Relaxed surfaces of Gd2CaThS6 (Pmn21)

Miller indices refer to the conventional cell with roughly a = 4.0 Å, b = 7.5 Å, c = 15.4 Å. A slab's termination, or an adsorbate's site, needn't be the most stable one. Unless it was free, the lattice is the bulk crystal's, which may come from another functional.

A (010) slab (4 Ca, 8 Gd, 24 S and 4 Th atoms), relaxed in r2SCAN with the first 18 atoms held:
40
Lattice="3.9851 0 0 0 15.3021 0 0 0 30.3632" pbc="T T F"
S 1.993 14.242 12.367
S 0 3.357 12.494
Th 0 12.178 12.511
Ca 1.993 8.336 13.098
Ca 0 0.685 13.487
Th 1.993 4.527 14.074
S 1.993 11.008 14.09
S 0 6.591 14.218
S 1.993 1.774 15.117
S 0 13.595 15.247
S 1.993 8.649 16.114
S 0 4.319 16.28
Gd 0 10.696 16.264
Gd 1.993 14.666 16.848
Gd 0 7.015 17.173
S 1.993 11.97 17.741
Gd 1.993 3.045 17.757
S 0 0.998 17.907
S 0 13.184 8.037
S 1.993 8.681 8.444
S 0 4.535 8.747
Gd 0 10.592 8.958
Gd 1.993 14.44 9.421
Gd 0 7.005 9.755
S 0 1.128 9.879
Gd 1.993 3.359 10.145
S 1.993 11.833 10.451
S 1.993 6.018 11.361
S 0 9.366 11.488
S 1.993 6.029 18.78
S 0 9.344 18.905
S 0 3.46 19.775
Th 0 11.997 20.037
S 1.993 14.142 20.211
Ca 1.993 8.333 20.557
Ca 0 0.908 20.972
Th 1.993 4.632 21.36
S 1.993 10.907 21.558
S 0 6.497 21.951
S 1.993 2.215 22.422

A (001) slab (4 Ca, 8 Gd, 24 S and 4 Th atoms), relaxed in r2SCAN with the first 16 atoms held:
40
Lattice="7.4367 0 0 0 7.9702 0 0 0 30.9221" pbc="T T F"
S 5.482 1.993 12.562
S 5.482 5.978 12.562
Th 0.781 1.993 13.979
Th 0.781 5.978 13.979
S 2.988 0 14.188
S 2.988 3.985 14.188
S 6.639 0 15.15
S 6.639 3.985 15.15
Gd 4.465 1.993 15.461
Gd 4.465 5.978 15.461
S 1.824 1.993 16.732
S 1.824 5.978 16.732
S 4.615 0 17.508
S 4.615 3.985 17.508
Ca 0.194 0 17.822
Ca 0.194 3.985 17.822
Gd 3.639 0 8.129
S 5.969 0 8.997
S 5.78 3.985 9.222
S 2.78 1.842 9.654
S 2.78 6.128 9.654
Ca 7.312 2.049 10.235
Ca 7.312 5.921 10.235
Gd 3.996 3.985 11.178
Gd 3.847 0 11.608
S 0.942 0 11.947
S 1.022 3.985 11.899
Gd 3.61 1.958 19.178
Gd 3.61 6.013 19.178
S 6.507 1.948 19.578
S 6.507 6.022 19.578
S 1.934 0 20.128
S 1.916 3.985 20.093
Th 6.946 0 21.628
Th 6.528 3.985 21.567
S 4.502 2.091 22.084
S 4.502 5.879 22.084
Gd 2.658 3.985 22.609
S 0.602 2.141 23.005
S 0.602 5.83 23.005

A (112) slab (8 Ca, 16 Gd, 48 S and 8 Th atoms, net moment 1 μB), relaxed in r2SCAN with the first 26 atoms held:
80
Lattice="8.4372 0 0 3.7645 16.8377 0 0 0 28.493" pbc="T T F"
S 7.306 6.462 12.11
Ca 4.844 10.315 12.428
Gd 9.174 16.041 12.635
Th 4.42 5.974 12.672
Gd 8.748 11.586 12.825
S 6.317 15.454 13.168
S 3.606 3.338 13.469
Th 3.984 13.968 13.598
Ca 1.678 1.24 13.857
S 8.564 3.761 14.099
S 2.087 6.617 14.079
S 8.741 9.159 14.194
S 6.395 12.142 14.181
S 5.34 8.271 14.269
S 2.916 11.389 14.271
S 9.535 13.86 14.334
S 11.502 16.676 14.299
Gd 6.211 2.37 14.561
Gd 7.667 6.595 14.872
S 4.336 0.361 15.021
S 5.424 4.997 15.303
Ca 2.962 8.849 15.62
Gd 7.292 14.576 15.827
Th 2.538 4.509 15.865
Gd 6.865 10.12 16.017
S 4.435 13.988 16.36
S 9.876 11.651 7.73
S 5.403 9.476 7.959
S 4.048 15.363 8.348
Gd 9.511 5.194 8.498
S 8.044 3.054 8.586
Gd 2.781 9.598 8.689
S 9.091 7.834 8.757
Ca 7.334 11.447 9.06
Gd 7.404 0.609 9.593
Gd 10.915 13.277 9.61
Th 6.352 7.551 9.658
S 8.33 16.795 9.825
S 5.386 4.885 10.175
Th 5.953 15.41 10.378
Ca 3.777 2.59 10.744
S 3.873 8.008 10.834
S 4.949 12.748 10.786
S 8.341 13.518 10.753
S 1.983 5.07 10.897
S 1.327 1.204 10.974
S 10.624 10.685 11.043
S 7.278 9.706 11.13
Gd 7.917 3.9 11.324
S 11.423 15.29 11.392
Gd 9.571 7.993 11.732
S 6.256 1.797 11.86
S 1.666 1.809 16.618
Th 10.516 12.54 16.812
S 8.675 5.186 17.117
Ca 11.98 16.556 17.073
S 6.613 2.392 17.288
S 6.686 7.669 17.345
S 9.592 15.229 17.318
S 9.493 9.899 17.422
S 4.521 10.761 17.459
S 7.688 12.405 17.529
S 3.359 6.782 17.67
Gd 4.247 0.975 17.769
Gd 5.75 5.087 17.996
S 6.382 15.687 18.463
S 3.381 3.562 18.61
Th 8.877 3.017 18.886
Ca 8.955 7.306 19.046
Gd 5.461 13.132 18.957
Gd 4.586 8.705 19.153
S 11.023 12.853 19.573
S 7.869 0.49 19.834
Ca 8.918 14.853 19.896
Th 8.923 10.88 20.007
S 7.455 4.893 20.134
S 5.797 0.722 20.194
S 6.968 9.119 20.355
S 2.324 8.975 20.624
S 7.244 12.896 20.938

A (103) slab (8 Ca, 16 Gd, 48 S and 8 Th atoms), relaxed in r2SCAN with the first 32 atoms held:
80
Lattice="7.4367 0 0 0 19.4186 0 0 0 27.6118" pbc="T T F"
Th 0.781 4.811 11.823
Th 6.655 14.52 11.823
Gd 3.881 1.623 11.861
Gd 3.555 11.333 11.861
S 0.926 1.958 12.122
S 6.511 11.667 12.122
S 4.615 8.818 12.425
S 2.821 18.528 12.425
Ca 0.194 9.065 12.618
Ca 7.242 18.775 12.618
Gd 4.465 5.978 12.735
Gd 2.972 15.688 12.735
S 2.988 3.748 13.521
S 1.824 6.98 13.517
S 4.449 13.458 13.521
S 5.612 16.689 13.517
S 5.482 1.241 14.091
S 6.639 4.506 14.113
S 1.955 10.95 14.091
S 0.798 14.215 14.113
Th 0.781 2.357 14.963
Gd 3.555 8.879 15.001
Th 6.655 12.066 14.963
Gd 3.881 18.589 15.001
S 6.511 9.214 15.262
S 0.926 18.923 15.262
S 4.615 6.365 15.565
S 2.821 16.074 15.565
Ca 0.194 6.612 15.758
Ca 7.242 16.321 15.758
Gd 4.465 3.525 15.875
Gd 2.972 13.234 15.875
S 5.19 6.255 7.89
S 6.449 9.27 7.859
S 2.247 15.964 7.89
S 0.988 18.98 7.859
Th 0.357 7.176 8.692
Th 7.08 16.885 8.692
S 0.905 4.384 8.847
S 6.531 14.093 8.847
Gd 3.767 4.262 8.955
Gd 3.669 13.971 8.955
S 3.089 1.609 9.276
S 4.348 11.318 9.276
Ca 0.207 1.697 9.396
Ca 7.23 11.406 9.396
Gd 4.373 8.475 9.583
Gd 3.063 18.184 9.583
S 1.704 9.345 10.052
S 5.733 19.054 10.052
S 2.861 6.249 10.481
S 4.575 15.959 10.481
S 5.495 3.714 10.941
S 1.941 13.423 10.941
S 6.576 6.945 11.043
S 0.861 16.654 11.043
S 2.931 1.31 16.556
S 1.805 4.48 16.642
S 4.506 11.02 16.556
S 5.632 14.19 16.642
S 6.517 2.019 17.159
S 0.92 11.729 17.159
S 2.035 8.52 17.364
S 5.401 18.229 17.364
Th 6.742 9.494 18.121
Th 0.695 19.203 18.121
Gd 3.944 6.526 18.181
Gd 3.493 16.236 18.181
S 6.722 6.728 18.372
S 0.714 16.438 18.372
Ca 0.027 4.027 18.742
Ca 7.41 13.736 18.742
S 4.545 3.976 18.81
S 2.892 13.686 18.81
Gd 4.065 1.274 18.9
Gd 3.371 10.983 18.9
S 1.456 1.882 19.739
S 4.507 8.694 19.668
S 5.98 11.591 19.739
S 2.929 18.403 19.668

A (011) slab (4 Ca, 8 Gd, 24 S and 4 Th atoms), relaxed in r2SCAN with the first 15 atoms held:
40
Lattice="3.9851 0 0 0 17.0135 0 0 0 28.2083" pbc="T T F"
S 1.993 14.244 12.328
S 0 5.82 12.499
S 1.993 2.988 12.59
Gd 1.993 11.192 12.68
Ca 1.993 0.151 12.865
Gd 1.993 7.483 13.471
S 0 9.416 13.71
S 0 12.422 14.499
S 0 16.084 14.635
Gd 0 3.658 14.681
S 1.993 1.751 15.441
Th 1.993 14.165 15.408
S 1.993 5.449 15.453
S 1.993 8.394 16.315
Ca 0 10.453 16.559
S 0 9.109 7.827
S 0 12.627 7.986
Gd 0 0.35 8.501
S 1.993 2.208 8.672
Th 1.993 10.768 8.733
S 1.993 15.5 8.689
S 1.993 5.273 9.615
Ca 0 7.311 9.898
Gd 0 14.269 10.298
Th 0 3.537 10.553
S 0 11.608 10.88
S 1.993 8.86 10.989
S 0 0.451 11.074
Gd 0 0.707 17.031
Th 0 6.576 17.45
S 0 14.963 17.502
S 0 3.557 17.583
S 1.993 12.254 17.586
S 1.993 0.469 19.098
Ca 1.993 3.334 19.233
S 1.993 6.069 19.293
S 0 9.446 19.33
Gd 1.993 14.655 19.33
Gd 1.993 11.084 19.906
S 0 13.151 20.642

A (122) slab (8 Ca, 16 Gd, 48 S and 8 Th atoms), relaxed in r2SCAN with the first 31 atoms held:
80
Lattice="10.9008 0 0 -5.0734 16.2395 0 0 0 25.4881" pbc="T T F"
S 1.247 0.665 10.795
S 8.902 2.343 10.799
Gd -1.325 9.091 10.864
Ca 0.57 3.426 11.006
S 1.615 8.72 10.976
Gd 4.187 0.882 11.116
S 2.791 5.251 11.081
S 2.985 13.369 11.086
Gd -1.945 12.782 11.47
S 4.861 10.025 12.032
S 6.407 13.728 12.006
Ca 2.292 10.995 12.555
S -2.679 10.528 12.934
S 2.628 2.392 12.979
Gd 4.808 4.128 12.975
Th 1.236 6.776 12.953
S -1.335 15.104 12.988
S 7.357 5.2 13.156
Th 1.627 14.823 13.157
S 4.198 6.887 13.262
S 5.989 1.433 13.361
Gd 6.663 8.181 13.425
S 4.161 15.994 13.357
S -1.298 7.81 13.538
Ca 8.557 2.516 13.567
S -0.123 4.341 13.642
S 0.071 12.458 13.648
Gd -3.8 16.211 13.678
Gd 6.042 11.872 14.031
S 1.948 9.114 14.593
S 3.493 12.818 14.568
S 1.656 12.017 7.148
S 9.506 0.716 7.916
S 8.387 4.402 7.862
S 2.26 7.024 8.003
S -1.134 8.411 8
S 4.182 1.485 8.116
Gd -0.129 5.716 8.094
Th 6.991 8.77 8.146
Th 1.608 0.393 8.186
S 1.105 3.266 8.194
S 5.631 6.394 8.346
Gd 1.441 9.701 8.291
Ca 3.632 4.28 8.499
S 4.434 9.788 8.477
Gd 7.29 2.009 8.636
S 6.025 14.289 8.592
Gd 0.965 13.582 9.079
S -3.07 10.924 9.417
S -1.495 14.675 9.467
Ca 5.346 11.983 10.019
Th 4.076 7.666 10.323
S 0.165 11.35 10.308
S 1.602 16.055 10.341
S 5.541 3.377 10.416
Gd 7.694 5.097 10.391
Th 4.506 15.729 10.406
S -0.617 6.071 10.663
S 7.104 7.815 10.718
Gd 1.744 3.3 15.383
Ca -0.944 9.93 15.353
S -4.184 14.182 15.457
Th 9.023 5.831 15.581
S -0.096 1.324 15.694
S 4.253 4.238 15.719
Th -1.286 13.903 15.758
S 1.245 6.006 15.85
Gd 3.727 7.116 15.947
S 6.466 7.163 15.861
S 1.56 15.294 15.93
Gd 4.336 15.316 15.874
Ca 5.634 1.777 16.034
S 3.246 0.299 16.124
S -3.188 11.321 16.144
S 7.997 3.458 16.236
Gd 2.448 11.021 16.342
S 0.155 11.991 17.172
S -1.457 7.93 17.276
S 4.191 9.39 17.458
Ca 7.031 9.149 17.552

A (100) slab (6 Ca, 12 Gd, 36 S and 6 Th atoms), relaxed in r2SCAN:
60
Lattice="7.4367 0 0 0 15.3021 0 0 0 25.5827" pbc="T T F"
S 4.933 0.95 7.12
S 1.309 2.251 7.136
S 4.836 5.526 7.152
S 0.874 8.242 7.822
Ca 0.056 14.851 7.755
Th 6.279 3.079 7.911
S 2.95 10.749 7.858
Gd 3.572 8.113 7.96
S 6.489 12.302 8.006
Gd 2.652 4.373 8.192
S 2.082 13.781 9.347
Th 0.668 10.572 9.36
Gd 3.738 0.598 9.686
S 5.39 9.14 9.722
Gd 4.424 12.016 9.686
S 0.506 4.289 9.864
Ca 7.164 6.92 9.916
S 6.572 1.064 9.952
S 4.315 3.316 9.952
S 2.796 6.481 9.983
S 6.703 11.824 11.629
S 4.674 14.233 11.648
Ca 0.327 14.518 11.641
S 2.043 1.666 11.739
S 2.939 10.895 11.679
S 0.879 8.586 11.786
S 5.538 5.823 11.929
Gd 3.823 8.203 11.884
Th 6.638 3.038 11.999
Gd 2.918 4.527 12.056
Gd 4.519 12.178 13.526
Th 0.799 10.689 13.584
Gd 3.614 0.552 13.699
S 1.899 13.474 13.654
S 6.558 0.935 13.797
S 5.394 9.317 13.844
S 4.498 3.244 13.904
S 2.762 6.582 13.935
Ca 7.109 6.867 13.942
S 0.733 4.173 13.954
S 0.865 8.715 15.631
S 3.121 10.967 15.631
S 4.641 14.132 15.6
S 6.931 11.94 15.719
Ca 0.273 14.571 15.666
S 2.046 1.489 15.861
Gd 3.013 4.365 15.897
Gd 3.699 8.249 15.897
Th 6.769 2.921 16.223
S 5.354 6.13 16.236
Gd 4.785 12.024 17.391
Gd 3.865 0.462 17.623
S 0.948 4.651 17.577
S 4.487 3.097 17.725
Th 1.158 10.73 17.672
S 6.562 0.591 17.761
Ca 7.381 7.2 17.828
S 6.128 9.902 18.447
S 2.601 13.177 18.431
S 2.504 8.601 18.463

A (110) slab (6 Ca, 12 Gd, 36 S and 6 Th atoms), relaxed in r2SCAN:
60
Lattice="8.4372 0 0 0 15.3021 0 0 0 27.0396" pbc="T T F"
S 2.338 7.09 7.363
S 6.411 9.265 8.037
S 2.169 10.559 8.884
Gd 2.5 5.126 8.95
Ca 7.748 7.052 9.005
Gd 3.918 8.518 9.045
S 8.287 4.299 9.463
Th 8.007 10.932 9.543
S 4.016 14.472 9.55
S 5.123 5.86 9.693
S 0.541 13.548 9.827
Th 6.019 3.257 10.633
S 5.696 11.923 10.604
S 1.627 6.875 10.659
Gd 2.319 0.59 10.872
Gd 2.9 12.294 10.872
Ca 6.593 14.504 10.952
S 3.035 3.363 11.062
S 7.428 8.765 11.354
S 8.182 1.612 11.526
S 3.977 9.35 11.732
S 4.847 1.139 12.222
Gd 0.821 4.772 12.29
S 0.737 11.081 12.392
Ca 5.498 7.039 12.507
Gd 1.62 8.465 12.814
S 6.395 4.371 12.957
Th 6.288 10.812 13.027
S 2.123 14.377 13.032
S 3.172 5.908 13.522
S 7.114 13.559 13.518
Th 3.998 3.161 14.012
S 8.163 6.726 14.008
S 3.891 12.022 14.083
Gd 0.229 0.814 14.226
Ca 4.788 14.69 14.533
S 1.112 3.43 14.648
Gd 1.028 12.423 14.75
S 5.44 8.79 14.817
S 6.309 1.699 15.307
S 2.105 9.263 15.514
S 2.859 1.114 15.685
S 7.252 11.014 15.978
Ca 3.694 6.853 16.088
Gd 7.386 4.643 16.167
Gd 7.968 8.241 16.168
S 4.591 4.272 16.435
Th 4.268 10.908 16.407
S 0.222 14.526 16.38
S 1.309 5.897 17.213
S 5.164 13.511 17.347
Th 2.28 3.281 17.497
S 6.27 6.821 17.49
S 1.999 11.95 17.576
Gd 6.369 0.866 17.994
Ca 2.538 14.703 18.035
Gd 7.787 12.777 18.089
S 8.118 2.908 18.156
S 3.875 1.614 19.003
S 7.948 14.741 19.676
